Relaxed surfaces of TeRh7Zn6Pd (Pmm2)

Miller indices refer to the conventional cell with roughly a = 4.2 Å, b = 4.2 Å, c = 12.1 Å. A slab's termination, or an adsorbate's site, needn't be the most stable one. Unless it was free, the lattice is the bulk crystal's, which may come from another functional.

A (001) slab (2 Pd, 14 Rh, 2 Te and 12 Zn atoms), relaxed in RPBE with the first 21 atoms held:
30
Lattice="6.0846 0 0 0.0134 6.0846 0 0 0 26.6358" pbc="T T F"
Te 0 0 6.118
Rh 1.571 1.568 7.497
Rh 4.521 1.567 7.513
Rh 1.577 4.517 7.513
Rh 4.527 4.517 7.497
Zn 3.042 0 8.95
Zn 0.007 3.042 8.95
Zn 0 0 9.072
Zn 3.049 3.042 9.072
Pd 1.524 1.521 10.544
Rh 4.567 1.521 10.539
Rh 1.531 4.563 10.539
Pd 4.573 4.563 10.544
Zn 0 0 12.107
Zn 3.042 0 12.108
Zn 0.007 3.042 12.108
Zn 3.049 3.042 12.107
Rh 1.524 1.521 13.626
Rh 4.567 1.521 13.618
Rh 1.531 4.563 13.618
Rh 4.573 4.563 13.626
Zn 0 0 15.063
Zn 3.049 3.042 15.122
Zn 3.042 0 15.185
Zn 0.007 3.042 15.185
Rh 1.471 1.468 16.647
Rh 4.627 4.617 16.647
Rh 4.623 1.465 16.653
Rh 1.475 4.62 16.653
Te 3.049 3.042 18.029

A (001) slab with H added as an adsorbate (1 H, 2 Pd, 14 Rh, 2 Te and 12 Zn atoms), relaxed in RPBE with the first 21 atoms held:
31
Lattice="6.0846 0 0 0.0134 6.0846 0 0 0 26.6358" pbc="T T F"
Te 3.049 3.042 6.124
Rh 1.475 1.472 7.504
Rh 4.619 1.469 7.498
Rh 1.479 4.615 7.498
Rh 4.623 4.613 7.504
Zn 3.042 0 8.958
Zn 0.007 3.042 8.958
Zn 0 0 9.072
Zn 3.049 3.042 9.072
Rh 1.524 1.521 10.509
Rh 4.567 1.521 10.518
Rh 1.531 4.563 10.518
Rh 4.573 4.563 10.509
Zn 0 0 12.029
Zn 3.042 0 12.028
Zn 0.007 3.042 12.028
Zn 3.049 3.042 12.029
Pd 1.524 1.521 13.592
Rh 4.567 1.521 13.597
Rh 1.531 4.563 13.597
Pd 4.573 4.563 13.592
Zn 0.012 0.004 15.123
Zn 3.062 3.042 15.088
Zn 3.03 0.001 15.187
Zn 6.075 3.04 15.207
Rh 1.571 4.521 16.642
Rh 4.517 1.535 16.689
Rh 1.57 1.565 16.662
Rh 4.527 4.553 16.694
H 4.461 3.052 17.574
Te 0.029 0.002 18.092

A (001) slab with H added as an adsorbate (1 H, 2 Pd, 14 Rh, 2 Te and 12 Zn atoms), relaxed in RPBE with the first 21 atoms held:
31
Lattice="6.0846 0 0 0.0134 6.0846 0 0 0 26.6358" pbc="T T F"
Te 0 0 6.118
Rh 1.571 1.568 7.497
Rh 4.521 1.567 7.513
Rh 1.577 4.517 7.513
Rh 4.527 4.517 7.497
Zn 3.042 0 8.95
Zn 0.007 3.042 8.95
Zn 0 0 9.072
Zn 3.049 3.042 9.072
Pd 1.524 1.521 10.544
Rh 4.567 1.521 10.539
Rh 1.531 4.563 10.539
Pd 4.573 4.563 10.544
Zn 0 0 12.107
Zn 3.042 0 12.108
Zn 0.007 3.042 12.108
Zn 3.049 3.042 12.107
Rh 1.524 1.521 13.626
Rh 4.567 1.521 13.618
Rh 1.531 4.563 13.618
Rh 4.573 4.563 13.626
Zn 3.051 3.034 15.123
Zn 0.014 6.071 15.082
Zn 3.044 0.009 15.179
Zn 0.008 3.062 15.202
Rh 1.48 1.475 16.651
Rh 4.619 1.472 16.659
Rh 1.52 4.622 16.703
Rh 4.588 4.617 16.697
H 6.09 4.691 17.579
Te 3.051 3.011 18.085
